Relaxed structures: Fm-3m Ir2P(100) on Fd-3m ZrMo2(111)

5 cells of Ir2P(100) on 3 of ZrMo2(111), with [001] along [10-1]; the film is strained by +0.8% and −3.0% in the plane and +0.5% along its normal. The learned potential PET-MAD placed the film on the substrate, for up to three pairs of terminations. DFT then relaxed up to 6 Å on each side of the interface, with the rest of the substrate held and the rest of the film rigid, and the same atoms of each slab alone.

The interface (50 Ir, 36 Mo, 25 P and 18 Zr atoms), relaxed in r2SCAN+rVV10:
129
Lattice="5.3648 0 0 -2.6824 13.9382 0 0 0 40.32" pbc="T T F"
Zr 2.689 1.557 7.314
Zr 0.007 6.204 7.314
Zr 2.689 10.85 7.314
Mo 0.005 -0.001 7.787
Mo 2.687 4.645 7.787
Mo 0.005 9.291 7.787
Zr 0.008 3.098 8.253
Zr 2.69 7.745 8.253
Zr 0.007 12.39 8.253
Mo 1.349 0.776 9.852
Mo 4.027 0.776 9.856
Mo 2.687 3.094 9.854
Mo 1.345 5.422 9.856
Mo 4.031 5.422 9.852
Mo 0.004 7.74 9.854
Mo -1.337 10.068 9.856
Mo 1.349 10.068 9.852
Mo 2.687 12.386 9.854
Zr 0.002 3.099 11.486
Zr 2.684 7.745 11.486
Zr 0.002 12.391 11.486
Mo 2.683 1.549 12.012
Mo 0 6.195 12.012
Mo 2.683 10.841 12.012
Zr 0 0 12.565
Zr 2.682 4.646 12.565
Zr 0 9.292 12.565
Mo 2.686 0.016 14.149
Mo 1.339 2.368 14.189
Mo 4.031 2.37 14.189
Mo 2.682 9.232 14.222
Mo -1.345 11.587 14.152
Mo 1.351 11.586 14.153
Mo 0.004 4.703 14.265
Mo -1.337 6.953 14.285
Mo 1.341 6.953 14.278
Zr 0.003 0.019 15.756
Zr 0 9.258 15.873
Zr 2.684 4.684 15.984
Mo 0.005 12.399 16.247
Mo 0.002 3.122 16.384
Mo 2.688 7.718 16.528
Zr 2.681 1.549 16.806
Zr 2.683 10.845 16.809
Zr 0.001 6.21 17.257
Mo -1.37 13.165 18.447
Mo 0.024 1.425 18.478
Mo 0.027 10.963 18.497
Mo 1.337 13.188 18.453
Mo 1.335 3.784 18.642
Mo -1.353 8.725 18.644
Mo 1.323 8.655 18.631
Mo 3.979 3.696 18.665
Mo 2.762 6.195 18.912
Ir 2.715 1.486 19.463
Ir 2.747 10.913 19.483
Ir -0.176 4.981 20.516
Ir -0.12 7.456 20.5
Ir -0.017 12.928 20.734
Ir 2.667 13.455 20.734
Ir 0.483 2.305 20.827
Ir 0.507 10.142 20.845
Ir 2.507 4.315 20.913
Ir 2.557 8.127 20.887
P 1.64 0.655 22.075
P 1.773 6.228 22.066
P 1.646 11.796 22.078
P 4.276 3.408 22.155
P -1.074 9.034 22.155
Ir 0.291 4.841 23.399
Ir 0.284 7.59 23.395
Ir 2.921 2.036 23.463
Ir 2.92 10.404 23.457
Ir -2.37 13.201 23.49
Ir 0.311 13.18 23.488
Ir 0.253 2.047 23.554
Ir 2.959 4.821 23.573
Ir 2.953 7.623 23.566
Ir 0.253 10.392 23.559
P 4.303 0.634 24.885
P 1.608 3.428 24.902
P -1.019 6.221 24.876
P 1.607 9.01 24.902
P -1.063 11.806 24.885
Ir 0.295 2.038 26.283
Ir 2.977 2.038 26.283
Ir 0.295 4.826 26.283
Ir 2.977 4.826 26.283
Ir 0.295 7.613 26.283
Ir 2.977 7.613 26.283
Ir 0.295 10.401 26.283
Ir 2.977 10.401 26.283
Ir -2.388 13.189 26.283
Ir 0.295 13.189 26.283
P 1.636 0.644 27.673
P 4.318 3.432 27.673
P 1.636 6.22 27.673
P -1.046 9.007 27.673
P 1.636 11.795 27.673
Ir 0.296 2.037 29.044
Ir 2.978 2.037 29.044
Ir 0.295 4.824 29.044
Ir 2.978 4.825 29.044
Ir 0.296 7.612 29.044
Ir 2.978 7.612 29.044
Ir 0.295 10.399 29.044
Ir 2.978 10.4 29.044
Ir -2.387 13.187 29.044
Ir 0.296 13.188 29.044
P 4.32 0.644 30.44
P 1.638 3.432 30.44
P -1.045 6.22 30.44
P 1.638 9.007 30.44
P -1.045 11.795 30.44
Ir 0.296 2.036 31.821
Ir 2.979 2.036 31.822
Ir 0.297 4.824 31.822
Ir 2.978 4.824 31.821
Ir 0.296 7.612 31.821
Ir 2.979 7.612 31.822
Ir 0.297 10.399 31.822
Ir 2.978 10.399 31.821
Ir -2.386 13.187 31.822
Ir 0.296 13.187 31.821
P 1.636 0.642 33.099
P 4.319 3.429 33.099
P 1.636 6.217 33.099
P -1.046 9.005 33.099
P 1.636 11.792 33.099

The strained slab of Fm-3m Ir2P(100) alone (50 Ir and 25 P atoms), relaxed in r2SCAN+rVV10:
75
Lattice="5.3648 0 0 -2.6824 13.9382 0 0 0 25.6" pbc="T T F"
Ir 3.305 1.715 6.642
Ir 0.622 2.389 6.642
Ir 3.358 7.053 6.644
Ir -2.007 10.994 6.642
Ir 2.56 4.399 6.663
Ir -0.114 5.046 6.656
Ir 0.567 7.657 6.688
Ir 0.559 10.38 6.691
Ir -0.111 12.995 6.659
Ir 2.562 13.648 6.664
P -1.061 9.016 7.735
P 1.605 0.694 7.948
P 4.286 3.409 7.946
P 1.663 6.169 7.966
P 1.666 11.871 7.963
Ir 3.016 7.623 9.296
Ir 3.023 10.414 9.29
Ir 2.989 2.014 9.359
Ir 0.306 2.088 9.358
Ir 2.967 4.799 9.36
Ir 0.277 4.857 9.358
Ir 0.323 7.64 9.352
Ir 0.33 10.401 9.355
Ir -2.396 13.239 9.362
Ir 0.279 13.183 9.356
P 4.322 0.653 10.745
P 1.639 3.448 10.745
P -1.035 6.256 10.722
P 1.664 9.021 10.704
P -1.034 11.783 10.722
Ir 0.306 2.05 12.11
Ir 2.989 2.05 12.11
Ir 0.306 4.838 12.11
Ir 2.989 4.838 12.11
Ir 0.306 7.626 12.11
Ir 2.989 7.626 12.11
Ir 0.306 10.413 12.11
Ir 2.989 10.413 12.11
Ir -2.376 13.201 12.11
Ir 0.306 13.201 12.11
P 1.648 0.657 13.499
P 4.33 3.444 13.499
P 1.648 6.232 13.499
P -1.035 9.02 13.499
P 1.648 11.807 13.499
Ir 0.308 2.049 14.87
Ir 2.989 2.049 14.871
Ir 0.307 4.837 14.871
Ir 2.99 4.837 14.87
Ir 0.308 7.625 14.87
Ir 2.989 7.624 14.871
Ir 0.307 10.412 14.871
Ir 2.99 10.412 14.87
Ir -2.376 13.199 14.871
Ir 0.308 13.2 14.87
P 4.332 0.657 16.267
P 1.649 3.444 16.267
P -1.033 6.232 16.267
P 1.649 9.02 16.267
P -1.033 11.807 16.267
Ir 0.307 2.049 17.647
Ir 2.991 2.049 17.648
Ir 0.308 4.836 17.648
Ir 2.99 4.836 17.647
Ir 0.307 7.624 17.647
Ir 2.991 7.624 17.648
Ir 0.308 10.412 17.648
Ir 2.99 10.412 17.647
Ir -2.374 13.199 17.648
Ir 0.308 13.199 17.647
P 1.648 0.654 18.926
P 4.33 3.442 18.926
P 1.648 6.229 18.926
P -1.035 9.017 18.926
P 1.648 11.805 18.926

The interface (50 Ir, 36 Mo, 25 P and 18 Zr atoms), relaxed in r2SCAN+rVV10:
129
Lattice="5.3648 0 0 -2.6824 13.9382 0 0 0 38.4" pbc="T T F"
Mo 1.292 0.746 6.582
Mo 4.067 0.745 6.578
Mo 2.677 3.151 6.59
Mo 1.385 5.391 6.578
Mo 3.974 5.392 6.582
Mo -0.005 7.797 6.59
Mo -1.298 10.037 6.578
Mo 1.292 10.038 6.582
Mo 2.677 12.443 6.59
Zr -0.001 3.099 8.034
Zr 2.681 7.745 8.034
Zr -0.001 12.391 8.034
Mo 2.682 1.55 8.619
Mo 0 6.196 8.619
Mo 2.682 10.842 8.619
Zr 5.362 0.002 9.175
Zr 2.68 4.648 9.175
Zr -0.003 9.294 9.175
Mo 1.339 2.323 10.769
Mo 4.025 2.323 10.769
Mo -0.002 4.641 10.766
Mo 1.342 6.969 10.769
Mo 4.022 6.969 10.769
Mo 2.68 9.287 10.766
Mo -1.34 11.615 10.769
Mo 1.339 11.615 10.769
Mo -0.002 13.933 10.766
Zr 0 0 12.412
Zr 2.682 4.646 12.412
Zr 0 9.292 12.412
Mo -0.002 3.097 12.943
Mo -0.003 12.386 12.949
Mo 2.68 7.746 12.951
Zr 2.68 1.569 13.509
Zr -0.001 6.176 13.508
Zr 2.681 10.834 13.524
Mo -0.005 1.526 15.094
Mo 2.68 6.152 15.14
Mo -1.337 8.496 15.116
Mo 1.331 8.495 15.117
Mo -1.352 13.141 15.113
Mo 1.345 13.139 15.113
Mo 1.341 3.873 15.184
Mo 4.019 3.872 15.186
Mo -0.004 10.842 15.151
Zr 2.675 1.599 16.815
Zr -0.003 6.127 16.833
Zr 2.677 10.811 17.046
Mo 0 9.199 17.327
Mo 2.677 13.766 17.354
Mo 2.678 4.722 17.555
Zr 2.68 7.728 17.617
Zr -0.006 2.745 17.686
Zr -0.008 12.62 17.656
Ir 1.356 0.787 19.392
Ir 3.996 0.795 19.393
Ir 1.294 6.318 19.399
Ir 4.058 6.304 19.398
Ir -1.336 9.243 19.467
Ir 1.339 9.254 19.464
Ir 1.377 3.642 19.61
Ir 3.98 3.638 19.618
Ir -1.405 11.884 19.607
Ir 1.386 11.893 19.611
P 2.679 7.741 20.797
P 2.673 2.178 20.928
P 2.678 13.402 20.895
P 0.001 4.959 21.007
P -0.007 10.584 21.023
Ir 1.337 0.805 22.29
Ir 4.018 0.806 22.285
Ir 1.344 6.391 22.286
Ir 4.016 6.392 22.278
Ir -1.355 9.153 22.302
Ir 1.346 9.15 22.294
Ir 1.341 3.58 22.369
Ir 4.018 3.581 22.371
Ir -1.351 11.973 22.364
Ir 1.34 11.97 22.367
P -0.005 2.181 23.72
P 2.68 5.007 23.709
P -0.005 7.775 23.695
P 2.677 10.547 23.708
P -0.004 13.363 23.718
Ir 1.337 0.805 25.105
Ir 4.019 0.805 25.105
Ir 1.337 3.592 25.105
Ir 4.019 3.592 25.105
Ir 1.337 6.38 25.105
Ir 4.019 6.38 25.105
Ir -1.345 9.168 25.105
Ir 1.337 9.168 25.105
Ir -1.345 11.955 25.105
Ir 1.337 11.955 25.105
P 2.678 2.199 26.495
P -0.004 4.986 26.495
P 2.678 7.774 26.495
P -0.004 10.562 26.495
P 2.678 13.349 26.495
Ir 1.337 0.803 27.866
Ir 4.021 0.804 27.866
Ir 1.338 3.591 27.866
Ir 4.02 3.591 27.866
Ir 1.337 6.378 27.866
Ir 4.021 6.379 27.866
Ir -1.345 9.166 27.866
Ir 1.338 9.167 27.866
Ir -1.344 11.954 27.866
Ir 1.337 11.954 27.866
P -0.002 2.199 29.262
P 2.68 4.986 29.262
P -0.002 7.774 29.262
P 2.68 10.562 29.262
P -0.002 13.349 29.262
Ir 1.339 0.803 30.643
Ir 4.02 0.803 30.643
Ir 1.338 3.591 30.643
Ir 4.021 3.591 30.643
Ir 1.339 6.378 30.643
Ir 4.021 6.378 30.643
Ir -1.343 9.166 30.643
Ir 1.338 9.166 30.643
Ir -1.344 11.954 30.643
Ir 1.339 11.954 30.643
P 2.678 2.196 31.921
P -0.004 4.984 31.921
P 2.678 7.771 31.921
P -0.004 10.559 31.921
P 2.678 13.347 31.921

The interface (50 Ir, 36 Mo, 25 P and 18 Zr atoms), relaxed in r2SCAN+rVV10:
129
Lattice="5.3648 0 0 -2.6824 13.9382 0 0 0 40.32" pbc="T T F"
Mo 5.361 0.011 7.278
Mo 2.679 4.657 7.278
Mo -0.004 9.303 7.278
Zr 0.005 3.111 7.692
Zr 2.687 7.757 7.692
Zr 0.005 12.403 7.692
Mo 1.358 0.786 9.176
Mo 4.015 0.787 9.181
Mo 2.686 3.085 9.177
Mo 1.333 5.433 9.181
Mo 4.04 5.433 9.176
Mo 0.003 7.731 9.177
Mo -1.35 10.079 9.181
Mo 1.358 10.079 9.176
Mo 2.686 12.377 9.177
Zr 0.001 3.102 10.81
Zr 2.683 7.748 10.81
Zr 0.001 12.394 10.81
Mo 2.684 1.551 11.338
Mo 0.001 6.197 11.338
Mo 2.684 10.844 11.338
Zr 0.001 0.002 11.911
Zr 2.683 4.648 11.911
Zr 0.001 9.294 11.911
Mo 2.682 0 13.529
Mo 1.341 2.323 13.529
Mo 4.024 2.323 13.529
Mo 0 4.646 13.529
Mo -1.341 6.969 13.529
Mo 1.341 6.969 13.529
Mo 2.682 9.292 13.529
Mo -1.341 11.615 13.529
Mo 1.341 11.615 13.529
Zr 2.675 4.719 15.051
Zr 0.007 9.296 15.249
Zr 2.681 13.875 15.267
Mo -0.004 3.025 15.62
Mo 2.686 7.772 15.777
Mo 0.004 12.375 15.814
Zr 2.679 1.445 16.196
Zr -0.009 6.288 16.193
Zr 2.698 10.814 16.32
Mo 1.37 3.933 17.427
Mo 3.964 3.916 17.418
Mo 0.037 10.818 17.873
Mo -0.017 1.536 18.11
Mo 2.666 6.207 18.076
Mo -1.335 8.414 18.123
Mo 1.352 8.415 18.148
Mo -1.357 13.277 18.097
Mo 1.386 13.288 18.135
Zr 2.636 2.251 19.127
Zr -0.052 5.43 19.145
Zr 2.744 10.86 19.425
Ir 0.07 9.437 20.23
Ir 0.043 12.261 20.203
Ir 3.979 0.827 20.679
Ir 1.279 6.868 20.692
Ir 1.204 1.04 20.805
Ir 4.001 3.762 20.788
Ir 1.315 3.897 20.785
Ir 3.861 6.61 20.829
Ir 2.767 8.943 21.025
Ir 2.739 12.681 21.113
P -0.052 2.449 22.164
P 2.624 5.188 22.173
P -0.116 7.983 22.193
P -0.095 13.604 22.206
P 2.636 10.783 22.308
Ir 3.977 1.042 23.526
Ir 1.288 6.595 23.524
Ir 1.281 9.364 23.501
Ir 1.287 12.208 23.521
Ir 1.292 1.041 23.58
Ir 1.256 3.814 23.567
Ir 3.938 3.82 23.565
Ir 3.972 6.594 23.587
Ir -1.401 9.369 23.559
Ir -1.395 12.202 23.567
P 2.627 2.424 24.95
P -0.046 10.783 24.949
P -0.057 5.208 24.95
P 2.611 7.979 24.954
P 2.617 13.591 24.959
Ir 1.282 1.027 26.334
Ir 3.965 1.027 26.334
Ir 1.282 3.815 26.334
Ir 3.965 3.815 26.334
Ir 1.282 6.602 26.334
Ir 3.965 6.602 26.334
Ir -1.4 9.39 26.334
Ir 1.282 9.39 26.334
Ir -1.4 12.178 26.334
Ir 1.282 12.178 26.334
P -0.059 2.421 27.724
P 2.624 5.209 27.724
P -0.059 7.996 27.724
P 2.624 10.784 27.724
P -0.059 13.572 27.724
Ir 1.284 1.026 29.095
Ir 3.965 1.026 29.095
Ir 1.283 3.813 29.095
Ir 3.966 3.814 29.095
Ir 1.284 6.601 29.095
Ir 3.965 6.601 29.095
Ir -1.399 9.389 29.095
Ir 1.283 9.388 29.095
Ir -1.4 12.176 29.095
Ir 1.284 12.177 29.095
P 2.625 2.421 30.491
P -0.057 5.209 30.491
P 2.625 7.996 30.491
P -0.057 10.784 30.491
P 2.625 13.572 30.491
Ir 1.284 1.025 31.872
Ir 3.967 1.025 31.872
Ir 1.284 3.813 31.872
Ir 3.966 3.813 31.872
Ir 1.284 6.601 31.872
Ir 3.967 6.601 31.872
Ir -1.399 9.388 31.872
Ir 1.284 9.388 31.872
Ir -1.398 12.176 31.872
Ir 1.284 12.176 31.872
P -0.059 2.418 33.15
P 2.624 5.206 33.15
P -0.059 7.994 33.15
P 2.624 10.781 33.15
P -0.059 13.569 33.15
